Relaxed structures from a DFT study of interstitial H near the interface of amorphous HfO2 on amorphous In3GaZn2O8

They can include metastable forms and reference structures, such as a clean host or a free molecule. Learned potentials proposed many of the starting structures, and made any amorphous part.

A periodic cell (Ga10HHf40In30O160Zn20, charge -1), relaxed in r2SCAN:
261
Lattice="11 0 0 0 11 0 0 0 26.6804" pbc="T T T"
In 1.864 9.25 0.106
H 1.548 6.731 0.152
O 4.33 5.673 0.3
O 5.088 10.939 0.475
O 0.969 7.282 0.72
O 3.561 8.216 0.715
Ga 0.821 3.991 0.753
In 9.573 1.834 0.929
O 10.499 5.327 0.929
Zn 5.038 1.821 1.092
O 7.034 5.338 1.414
Zn 6.98 7.419 1.433
O 9.043 7.362 1.53
O 7.41 9.607 1.468
O 0.705 9.906 1.75
In 9.579 9.447 1.799
O 0.527 2.494 1.851
In 1.781 0.822 2.046
O 1.974 4.88 2.024
In 4.852 9.466 1.976
In 3.719 6.425 2.119
Zn 7.214 0.367 2.336
O 3.52 2.056 2.382
In 8.903 5.234 2.359
Ga 0.797 6.276 2.433
O 9.236 0.41 2.481
O 6.423 2.242 2.474
Zn 5.992 4.108 2.481
O 9.119 3.167 2.746
O 5.429 7.56 2.747
O 3.082 10.323 2.944
O 2.131 7.249 3.256
Zn 3.061 3.675 3.358
O 4.609 4.953 3.475
O 5.774 10.652 3.544
O 10.527 5.883 3.679
Zn 4.231 0.805 3.796
In 1.544 9.136 3.788
O 10.29 9.061 3.882
Zn 7.742 2.393 3.964
In 10.975 3.314 3.975
O 0.729 1.192 4.183
O 7.891 5.603 4.219
In 9.966 0.079 4.569
In 5.785 6.555 4.677
In 9.267 7.365 4.715
O 8.009 0.654 4.939
O 1.862 3.765 4.878
O 7.294 8.068 4.888
O 3.551 1.362 5.447
In 6.651 9.913 5.36
O 9.792 3.645 5.65
O 7.052 3.068 5.664
O 3.876 6.857 5.737
Ga 8.089 4.63 5.842
O 1.891 9.095 5.849
In 1.579 1.389 6.187
In 2.615 5.21 6.225
O 6.324 5.457 6.36
O 4.758 9.688 6.386
O 10.765 0.108 6.539
O 9.893 8.023 6.58
Ga 3.426 8.394 6.637
Ga 4.266 0.419 6.868
Zn 5.493 3.563 6.854
In 7.645 1.425 6.96
Zn 0.35 9.219 7.003
O 7.5 10.351 7.231
O 5.58 1.554 7.43
O 8.817 5.37 7.419
O 1.004 5.574 7.441
O 3.81 4.161 7.515
In 10.553 4.023 7.678
O 2.726 0.393 7.845
O 0.865 2.346 7.947
Ga 9.133 7.112 7.941
O 9.078 2.333 8.107
Zn 6.463 6.027 8.157
O 3 8.086 8.463
In 10.359 0.607 8.573
O 6.365 4.046 8.795
O 7.535 7.586 8.769
O 0.556 9.762 8.903
Zn 1.396 6.689 8.984
In 7.056 9.716 9.129
O 10.391 7.035 9.287
Zn 5.423 1.314 9.427
Zn 2.123 2.068 9.391
In 2.666 9.978 9.452
In 4.358 4.444 9.55
O 4.925 10.391 9.621
O 7.287 1.146 9.739
In 8.028 3.337 9.778
O 10.038 4.266 9.814
O 5.336 6.391 9.76
O 9.103 10.035 9.755
O 4.008 2.448 9.923
O 2.68 5.633 10.183
Ga 10.54 8.792 10.284
O 10.457 1.239 10.528
In 3.733 7.386 10.614
O 2.311 0.534 10.755
Ga 9.79 5.929 10.797
O 1.295 7.88 10.759
In 6.988 7.078 11.037
O 1.657 3.023 11.198
O 7.993 5.275 11.182
O 6.607 9.107 11.167
In 8.576 0.566 11.273
O 9.157 7.678 11.349
In 10.619 3.069 11.625
O 3.481 9.156 11.611
Ga 5.106 10.134 11.59
O 8.503 2.699 11.794
Zn 0.769 0.392 11.86
In 3.563 1.958 11.966
O 4.044 4.091 12.113
In 2.05 4.869 12.078
O 10.845 9.691 12.084
O 10.872 5.268 12.188
O 5.425 0.899 12.253
O 5.261 6.825 12.467
In 1.39 8.346 12.798
Zn 8.097 4.253 12.916
In 9.142 8.796 13.121
O 8.079 10.691 13.054
O 10.805 1.507 13.163
Ga 4.992 5.165 13.217
O 2.263 6.485 13.46
O 2.602 0.999 13.585
O 5.189 9.858 13.673
O 6.415 4.167 13.766
O 1.218 3.908 13.948
O 10.698 7.571 13.941
Zn 5.818 8.029 13.945
O 7.681 7.676 14.02
Hf 6.358 0.42 14.202
O 9.261 4.652 14.408
Hf 0.083 5.654 14.388
Zn 3.378 10.376 14.355
Zn 9.768 0.72 14.681
Hf 1.173 2.049 14.686
O 2.253 8.78 14.724
O 4.338 5.323 14.98
O 5.218 1.957 15.066
O 8.067 0.443 15.402
Hf 3.12 6.96 15.384
O 0.463 10.941 15.382
Zn 8.317 6.721 15.515
O 10.419 2.424 15.683
Hf 5.835 3.922 15.727
O 4.885 7.982 15.665
O 1.53 5.836 15.964
O 2.465 2.41 16.22
O 5.829 10.778 16.165
O 10.033 5.993 16.269
O 3.103 10.761 16.305
O 7.503 2.829 16.354
Hf 9.272 3.905 16.401
O 6.975 5.467 16.354
Hf 1.36 9.749 16.647
Hf 4.341 1.25 16.819
O 7.642 7.96 17.016
Hf 5.808 8.946 17.176
Hf 7.788 0.946 17.314
O 4.686 3.431 17.319
O 2.517 7.839 17.331
O 10.807 8.316 17.375
O 0.115 4.111 17.612
O 9.481 10.7 17.645
Hf 0.632 6.444 17.7
Hf 1.997 3.336 17.904
O 8.619 4.654 18.205
O 5.937 1.294 18.299
O 9.221 2.075 18.277
Hf 7.08 6.034 18.318
Hf 9.032 8.827 18.307
O 5.304 7.397 18.411
O 4.489 9.899 18.529
O 7.222 10.042 18.502
O 1.291 10.673 18.469
O 3.361 1.914 18.664
O 2.184 5.176 18.755
O 0.888 2.133 19.116
Hf 10.479 0.563 19.224
O 5.974 4.843 19.333
Hf 3.574 8.146 19.314
Hf 5.236 3.023 19.412
Hf 10.032 3.672 19.43
O 10.665 5.865 19.517
O 8.348 7.199 19.464
O 1.449 7.706 19.728
O 9.998 9.493 19.985
Hf 5.903 10.709 20.021
Hf 2.505 0.666 20.053
O 6.817 2.46 20.488
O 4.517 1.042 20.712
O 9.825 1.933 20.714
O 8.705 4.504 20.728
Hf 1.512 5.772 20.651
O 3.608 6.615 20.659
O 2.725 9.69 20.704
O 5.117 9.062 20.935
O 0.649 0.176 20.992
O 0.482 3.988 21.037
O 4.27 3.702 21.112
Hf 9.28 6.352 21.126
Hf 0.697 9.077 21.173
O 7.358 10.697 21.349
O 2.302 1.922 21.685
O 0.083 6.975 21.885
Hf 7.475 3.489 21.985
Hf 0.326 2.133 22.066
O 8.01 7.619 22.062
Hf 4.391 5.498 22.181
O 6.4 5.217 22.355
O 2.26 5.642 22.544
Hf 4.141 2.152 22.619
Hf 3.907 9.123 22.565
Hf 8.206 9.54 22.623
O 1.958 8.56 22.798
O 10.217 9.406 22.765
O 4.163 0.021 23.1
O 8.834 5.372 23.077
O 6.172 2.362 23.235
O 8.877 2.612 23.266
O 4.795 7.356 23.292
O 4.027 4.065 23.594
O 0.613 0.665 23.709
O 0.432 3.238 23.79
Hf 7.239 6.597 23.776
Hf 1.324 6.873 23.806
O 7.266 8.663 24.22
O 8.606 10.928 24.213
O 3.228 1.862 24.539
Hf 9.728 4.183 24.517
Hf 7.509 1.703 24.665
Hf 10.488 10.254 24.672
O 6.128 0.174 24.873
O 10.92 5.888 24.885
O 3.719 9.194 24.887
O 5.767 5.75 24.985
O 2.738 6.355 25.108
Hf 4.133 0.131 25.236
O 0.557 8.512 25.191
Hf 1.166 1.875 25.266
O 8.039 3.508 25.486
O 8.407 6.29 25.466
Hf 3.875 4.238 25.572
Hf 4.506 7.345 25.592
Hf 7.258 9.88 26.05
O 10.832 0.551 26.18
O 10.582 3.098 26.156
O 2.147 3.514 26.241
O 9.275 9.127 26.179
O 5.302 3.064 26.309
Zn 6.746 4.659 26.319
Hf 9.985 7.104 26.313
O 2.392 0.331 26.477
O 6.11 8.213 26.501
O 7.918 0.926 26.601

A periodic cell (Ga10HHf40In30O160Zn20, charge -1), relaxed in r2SCAN:
261
Lattice="11 0 0 0 11 0 0 0 26.6804" pbc="T T T"
H 2.517 7.254 0.043
O 4.354 5.703 0.257
In 1.545 9.452 0.283
O 3.074 7.967 0.419
O 5.065 10.947 0.46
Ga 0.833 4.051 0.734
O 10.532 5.397 0.869
In 9.633 1.776 0.952
Zn 5.07 1.818 1.066
O 0.314 7.846 1.146
Zn 6.836 7.25 1.337
O 6.97 5.21 1.409
O 8.777 7.288 1.507
O 7.358 9.671 1.498
In 9.58 9.304 1.844
O 0.548 2.611 1.9
O 1.943 5.022 1.973
In 5.057 9.533 2.027
O 0.725 10.249 2.027
In 3.701 6.378 2.101
In 1.831 0.996 2.305
In 8.874 5.245 2.305
Zn 7.303 0.393 2.436
O 3.584 2.158 2.423
Ga 0.735 6.459 2.373
O 9.274 0.344 2.475
O 6.395 2.184 2.54
Zn 5.971 4.039 2.548
O 9.113 3.177 2.727
O 5.351 7.566 2.699
O 3.232 10.338 2.903
O 2.164 7.308 3.215
Zn 3.034 3.765 3.374
O 4.616 4.974 3.498
O 10.528 5.855 3.634
O 5.863 10.679 3.65
Zn 4.358 0.876 3.803
In 1.645 9.192 3.79
O 10.292 9.011 3.898
Zn 7.797 2.42 3.99
In 10.957 3.472 3.984
O 0.715 1.331 4.247
O 7.878 5.592 4.206
In 10.025 0.066 4.539
In 5.768 6.565 4.674
In 9.257 7.331 4.714
O 1.857 3.862 4.877
O 7.279 8.058 4.872
O 8.086 0.677 4.958
O 3.537 1.347 5.429
In 6.712 9.904 5.429
O 7.039 3.08 5.664
O 9.769 3.687 5.665
O 3.878 6.88 5.747
Ga 8.063 4.652 5.853
O 1.919 9.127 5.859
In 1.577 1.402 6.222
In 2.616 5.249 6.261
O 6.307 5.469 6.364
O 4.794 9.692 6.428
O 10.783 0.102 6.535
O 9.884 8.015 6.575
Ga 3.446 8.414 6.658
Ga 4.268 0.424 6.857
Zn 5.485 3.567 6.866
In 7.659 1.448 6.954
Zn 0.348 9.21 6.989
O 7.559 10.374 7.267
O 5.588 1.553 7.42
O 8.787 5.381 7.442
O 3.802 4.166 7.529
O 0.989 5.594 7.459
In 10.54 4.039 7.692
O 2.736 0.411 7.851
Ga 9.12 7.127 7.948
O 0.859 2.366 7.957
O 9.082 2.341 8.116
Zn 6.463 6.031 8.164
O 3.006 8.093 8.475
In 10.347 0.597 8.57
O 6.361 4.044 8.796
O 7.522 7.606 8.769
O 0.553 9.758 8.897
Zn 1.385 6.7 9.004
In 7.052 9.731 9.15
O 10.376 7.043 9.294
Zn 5.423 1.32 9.42
Zn 2.118 2.079 9.399
In 2.662 9.986 9.453
In 4.358 4.447 9.566
O 4.925 10.399 9.628
O 7.285 1.15 9.749
In 8.024 3.341 9.784
O 10.033 4.274 9.821
O 5.337 6.39 9.766
O 9.103 10.039 9.77
O 4.007 2.449 9.924
O 2.679 5.641 10.188
Ga 10.536 8.796 10.289
O 10.459 1.246 10.522
In 3.737 7.392 10.618
O 2.308 0.54 10.755
Ga 9.782 5.935 10.803
O 1.283 7.88 10.761
In 6.984 7.083 11.044
O 1.657 3.029 11.201
O 7.985 5.277 11.183
O 6.596 9.109 11.178
In 8.582 0.575 11.28
O 9.147 7.681 11.356
In 10.618 3.074 11.626
O 3.47 9.162 11.609
Ga 5.097 10.14 11.595
O 8.504 2.703 11.797
Zn 0.767 0.394 11.858
In 3.563 1.962 11.967
O 4.045 4.095 12.107
In 2.048 4.874 12.079
O 10.841 9.694 12.087
O 10.869 5.272 12.189
O 5.422 0.905 12.256
O 5.254 6.829 12.468
In 1.387 8.35 12.799
Zn 8.091 4.256 12.916
In 9.138 8.8 13.127
O 8.074 10.691 13.054
O 10.798 1.507 13.158
Ga 4.988 5.169 13.217
O 2.261 6.489 13.456
O 2.597 0.998 13.58
O 5.181 9.86 13.668
O 6.41 4.169 13.765
O 1.214 3.909 13.944
O 10.695 7.575 13.941
Zn 5.815 8.034 13.944
O 7.676 7.675 14.019
Hf 6.354 0.421 14.201
O 9.257 4.652 14.404
Hf 0.078 5.657 14.385
Zn 3.371 10.376 14.352
Zn 9.766 0.717 14.68
Hf 1.168 2.05 14.68
O 2.249 8.78 14.722
O 4.331 5.321 14.978
O 5.214 1.956 15.062
O 8.064 0.444 15.398
Hf 3.117 6.962 15.382
O 0.46 10.938 15.376
Zn 8.309 6.718 15.516
O 10.416 2.419 15.678
Hf 5.829 3.922 15.726
O 4.883 7.981 15.661
O 1.526 5.836 15.955
O 2.462 2.409 16.21
O 5.824 10.771 16.154
O 7.498 2.831 16.349
O 10.029 5.993 16.262
O 3.097 10.757 16.301
Hf 9.27 3.902 16.393
O 6.963 5.47 16.355
Hf 1.353 9.749 16.646
Hf 4.335 1.244 16.812
O 7.643 7.959 17.014
Hf 5.809 8.943 17.171
Hf 7.787 0.946 17.309
O 4.678 3.429 17.316
O 2.512 7.838 17.325
O 10.805 8.314 17.368
O 0.112 4.107 17.601
O 9.48 10.698 17.64
Hf 0.628 6.442 17.689
Hf 1.995 3.331 17.896
O 8.618 4.655 18.193
O 5.931 1.288 18.282
O 9.218 2.074 18.27
Hf 7.076 6.03 18.321
Hf 9.032 8.825 18.303
O 5.304 7.393 18.403
O 4.493 9.898 18.518
O 7.223 10.045 18.501
O 1.284 10.677 18.466
O 3.352 1.906 18.652
O 2.178 5.172 18.739
O 0.881 2.135 19.114
Hf 10.473 0.561 19.224
O 5.974 4.835 19.337
Hf 3.574 8.146 19.307
Hf 5.234 3.011 19.398
Hf 10.033 3.67 19.419
O 10.663 5.865 19.505
O 8.344 7.2 19.467
O 1.448 7.707 19.727
O 10.006 9.49 19.971
Hf 5.902 10.708 20.014
Hf 2.493 0.671 20.054
O 6.817 2.427 20.469
Hf 1.516 5.768 20.637
O 3.61 6.599 20.624
O 4.509 1.04 20.69
O 9.81 1.939 20.709
O 8.692 4.505 20.701
O 2.713 9.692 20.7
O 5.11 9.054 20.91
O 0.633 0.175 20.997
O 0.467 3.99 21.035
O 4.254 3.683 21.084
Hf 9.29 6.34 21.114
Hf 0.685 9.072 21.17
O 7.336 10.661 21.373
O 2.288 1.92 21.688
O 0.092 6.97 21.881
Hf 7.506 3.444 21.963
Hf 0.307 2.134 22.077
Hf 4.411 5.476 22.139
O 8.021 7.596 22.08
O 6.425 5.167 22.347
O 2.271 5.636 22.516
Hf 3.897 9.13 22.543
Hf 4.142 2.151 22.605
Hf 8.148 9.51 22.672
O 1.943 8.571 22.809
O 10.173 9.379 22.764
O 4.157 0.04 23.059
O 8.888 5.337 23.056
O 6.189 2.342 23.214
O 4.78 7.317 23.219
O 8.916 2.581 23.256
O 4.052 4.062 23.574
O 0.568 0.657 23.718
O 0.457 3.233 23.802
Hf 7.3 6.535 23.766
Hf 1.333 6.86 23.791
O 8.594 10.899 24.219
O 7.196 8.604 24.28
O 3.225 1.864 24.517
Hf 9.754 4.17 24.528
Hf 7.525 1.69 24.652
Hf 10.467 10.216 24.657
O 3.845 9.179 24.762
O 6.135 0.178 24.876
O 10.934 5.888 24.882
O 5.804 5.753 24.954
O 2.795 6.293 25.024
Hf 4.127 0.108 25.199
O 0.535 8.477 25.224
Hf 1.192 1.835 25.278
Hf 4.547 7.337 25.425
O 8.046 3.499 25.451
Hf 3.853 4.25 25.549
O 8.41 6.256 25.462
Hf 7.229 9.902 26.102
O 10.877 0.459 26.216
O 10.597 3.05 26.172
O 2.152 3.5 26.247
O 9.227 9.137 26.202
O 5.284 3.069 26.294
Zn 6.719 4.593 26.296
Hf 10.01 7.112 26.32
O 2.401 0.292 26.377
O 7.941 0.931 26.588
O 5.885 8.308 26.634

A periodic cell (Ga10HHf40In30O160Zn20, charge +1), relaxed in HSE06:
261
Lattice="11 0 0 0 11 0 0 0 26.6804" pbc="T T T"
O 4.224 5.697 0.237
In 1.755 9.22 0.223
O 5.087 10.959 0.523
O 3.508 8.24 0.7
Ga 0.838 4.053 0.77
O 10.486 5.352 0.915
In 9.624 1.83 0.957
O 0.548 7.651 1.006
Zn 5.122 1.813 1.15
O 7.034 5.331 1.463
Zn 6.95 7.442 1.488
O 7.424 9.643 1.494
O 8.915 7.369 1.579
In 9.611 9.426 1.795
In 1.886 0.904 1.937
O 0.609 2.558 1.913
O 0.703 10.136 1.856
O 1.949 5.035 1.976
In 4.829 9.493 1.984
In 3.685 6.476 2.083
Zn 7.23 0.369 2.387
O 3.572 2.112 2.417
In 8.921 5.263 2.374
Ga 0.765 6.44 2.412
O 9.245 0.413 2.494
O 6.472 2.262 2.542
Zn 5.995 4.108 2.492
O 9.187 3.198 2.769
O 5.375 7.601 2.755
O 3.093 10.389 2.921
Zn 3.048 3.776 3.276
O 2.154 7.345 3.253
O 4.618 5.012 3.428
O 5.746 10.677 3.567
O 10.508 5.994 3.658
In 1.522 9.219 3.703
Zn 4.189 0.821 3.864
O 10.26 9.093 3.879
Zn 7.805 2.436 4.001
In 0.022 3.31 4.01
O 7.904 5.617 4.244
O 0.67 1.238 4.302
In 9.935 0.099 4.55
In 5.752 6.574 4.673
In 9.231 7.387 4.68
O 1.864 3.967 4.751
O 7.268 8.096 4.834
O 7.996 0.657 4.944
In 6.613 9.918 5.349
O 3.459 1.296 5.521
O 9.804 3.652 5.628
O 7.07 3.088 5.695
O 3.82 6.892 5.677
O 1.827 9.272 5.747
Ga 8.092 4.647 5.861
In 2.596 5.239 6.223
In 1.52 1.086 6.268
O 4.722 9.69 6.335
O 6.323 5.514 6.353
O 10.64 0.006 6.541
Ga 3.333 8.45 6.527
O 9.881 7.914 6.558
Ga 4.247 0.386 6.935
Zn 5.508 3.585 6.892
In 7.611 1.413 6.97
Zn 0.308 9.144 6.996
O 7.429 10.349 7.213
O 5.555 1.561 7.405
O 8.827 5.292 7.446
O 3.836 4.257 7.501
O 1.011 5.489 7.476
In 10.572 3.947 7.666
O 2.72 0.257 7.921
O 0.845 2.227 7.921
Ga 9.145 7.023 7.949
O 9.077 2.297 8.068
Zn 6.352 6.048 8.176
O 2.8 8.093 8.255
In 10.293 0.563 8.579
O 7.534 7.537 8.741
O 6.33 4.079 8.811
O 0.465 9.75 8.874
Zn 1.464 6.698 8.977
In 7.028 9.642 9.098
O 10.41 7.005 9.291
Zn 5.42 1.318 9.428
Zn 2.122 1.919 9.368
In 2.597 9.768 9.541
In 4.298 4.458 9.552
O 5.019 10.383 9.575
O 7.29 1.256 9.721
O 9.028 10.034 9.742
In 8.017 3.354 9.75
O 10.029 4.225 9.791
O 5.258 6.412 9.831
O 3.978 2.448 9.89
O 2.648 5.645 10.252
Ga 10.493 8.788 10.268
O 10.417 1.19 10.526
O 2.307 0.437 10.748
O 1.321 8.027 10.722
Ga 9.793 5.894 10.781
In 6.992 7.039 10.992
In 3.76 7.177 11.126
O 1.642 2.956 11.193
O 8.002 5.259 11.165
O 6.637 9.057 11.166
In 8.512 0.579 11.252
O 9.158 7.652 11.323
O 3.567 9.141 11.542
Ga 5.157 10.122 11.536
In 10.602 3.022 11.579
O 8.508 2.7 11.771
Zn 0.747 0.377 11.853
In 3.552 1.913 11.926
O 4.035 4.063 12.11
In 2.023 4.778 12.111
O 10.79 9.682 12.09
O 5.418 0.878 12.218
O 10.865 5.224 12.172
O 5.388 6.749 12.544
In 1.307 8.319 12.794
Zn 8.041 4.206 12.906
O 8.047 10.698 13.026
In 9.104 8.794 13.077
O 10.825 1.519 13.164
O 2.582 6.594 13.185
Ga 4.965 5.096 13.268
O 2.618 1.013 13.575
O 5.197 9.862 13.682
O 6.385 4.1 13.8
O 10.684 7.49 13.864
O 1.233 3.942 13.962
Zn 5.859 8.052 13.976
O 7.717 7.741 14.092
Hf 6.355 0.424 14.201
Zn 3.368 10.372 14.337
O 9.184 4.609 14.422
Hf 10.964 5.583 14.372
Zn 9.784 0.753 14.702
Hf 1.19 2.042 14.685
O 2.22 8.777 14.667
O 4.313 5.31 15.007
O 5.206 1.938 15.098
Hf 3.128 7.001 15.343
O 8.068 0.479 15.383
O 0.489 10.973 15.404
Zn 8.282 6.728 15.566
O 10.443 2.463 15.671
O 4.882 7.989 15.675
Hf 5.815 3.91 15.767
O 1.478 5.928 15.831
O 2.461 2.389 16.238
O 5.869 10.788 16.197
O 9.999 5.967 16.257
O 3.122 10.728 16.302
O 7.476 2.827 16.398
Hf 9.248 3.881 16.438
O 6.944 5.464 16.386
Hf 1.369 9.758 16.674
Hf 4.338 1.233 16.844
O 7.63 7.96 17.058
Hf 5.801 8.952 17.198
Hf 7.767 0.936 17.309
O 4.663 3.412 17.346
O 2.486 7.843 17.291
O 10.79 8.312 17.383
O 0.13 4.139 17.608
Hf 0.629 6.437 17.637
O 9.455 10.714 17.661
Hf 2.01 3.338 17.909
O 8.628 4.682 18.225
O 5.934 1.288 18.334
O 9.237 2.105 18.25
Hf 7.061 6.041 18.341
Hf 9.027 8.839 18.329
O 5.3 7.409 18.435
O 4.492 9.905 18.545
O 7.21 10.041 18.532
O 1.274 10.696 18.483
O 3.358 1.917 18.686
O 2.171 5.205 18.721
O 0.891 2.165 19.131
Hf 10.471 0.603 19.218
O 5.975 4.829 19.342
Hf 5.237 3.014 19.441
Hf 10.043 3.703 19.434
Hf 3.598 8.166 19.372
O 10.678 5.906 19.518
O 8.328 7.218 19.492
O 1.488 7.747 19.771
O 9.998 9.532 19.99
Hf 5.887 10.705 20.04
Hf 2.491 0.706 20.084
O 6.807 2.454 20.536
Hf 1.527 5.804 20.626
O 3.616 6.577 20.643
O 4.507 1.05 20.739
O 9.825 1.977 20.712
O 8.702 4.516 20.74
O 2.711 9.745 20.728
O 5.061 9.046 20.95
O 0.629 0.229 21
O 0.49 4.027 21.047
O 4.28 3.706 21.144
Hf 9.268 6.362 21.106
Hf 0.689 9.144 21.155
O 7.307 10.652 21.403
O 2.298 1.948 21.728
O 0.062 7.021 21.881
Hf 7.479 3.5 22.009
Hf 0.32 2.179 22.076
O 8.039 7.622 22.112
Hf 4.388 5.514 22.201
O 6.404 5.239 22.388
Hf 4.152 2.168 22.638
O 2.246 5.752 22.566
Hf 3.879 9.163 22.609
Hf 8.198 9.541 22.68
O 1.924 8.651 22.814
O 10.218 9.426 22.798
O 4.148 0.064 23.141
O 8.864 5.371 23.089
O 6.174 2.398 23.289
O 8.869 2.636 23.308
O 4.705 7.346 23.335
O 4.003 4.095 23.612
O 0.616 0.705 23.733
Hf 1.165 6.978 23.689
O 0.426 3.268 23.821
Hf 7.294 6.578 23.801
O 7.276 8.638 24.278
O 8.607 10.929 24.261
O 3.286 1.913 24.624
Hf 9.725 4.216 24.567
Hf 7.515 1.724 24.71
Hf 10.506 10.29 24.693
O 6.142 0.186 24.929
O 10.922 5.943 24.906
O 3.786 9.207 24.864
O 5.778 5.762 25.009
O 2.63 6.454 25.129
O 0.569 8.543 25.208
Hf 4.147 0.13 25.274
Hf 1.18 1.928 25.269
O 8.414 6.216 25.504
O 8.085 3.494 25.551
Hf 3.983 4.13 25.592
Hf 4.558 7.383 25.588
H 2.206 6.283 25.975
Hf 7.291 9.903 26.094
O 10.863 0.593 26.203
O 10.624 3.117 26.208
O 9.301 9.16 26.235
O 2.183 3.555 26.273
Zn 6.883 4.771 26.324
O 5.4 3.04 26.367
Hf 10.028 7.12 26.388
O 2.398 0.292 26.502
O 7.955 0.94 26.642
O 6.079 8.249 26.557
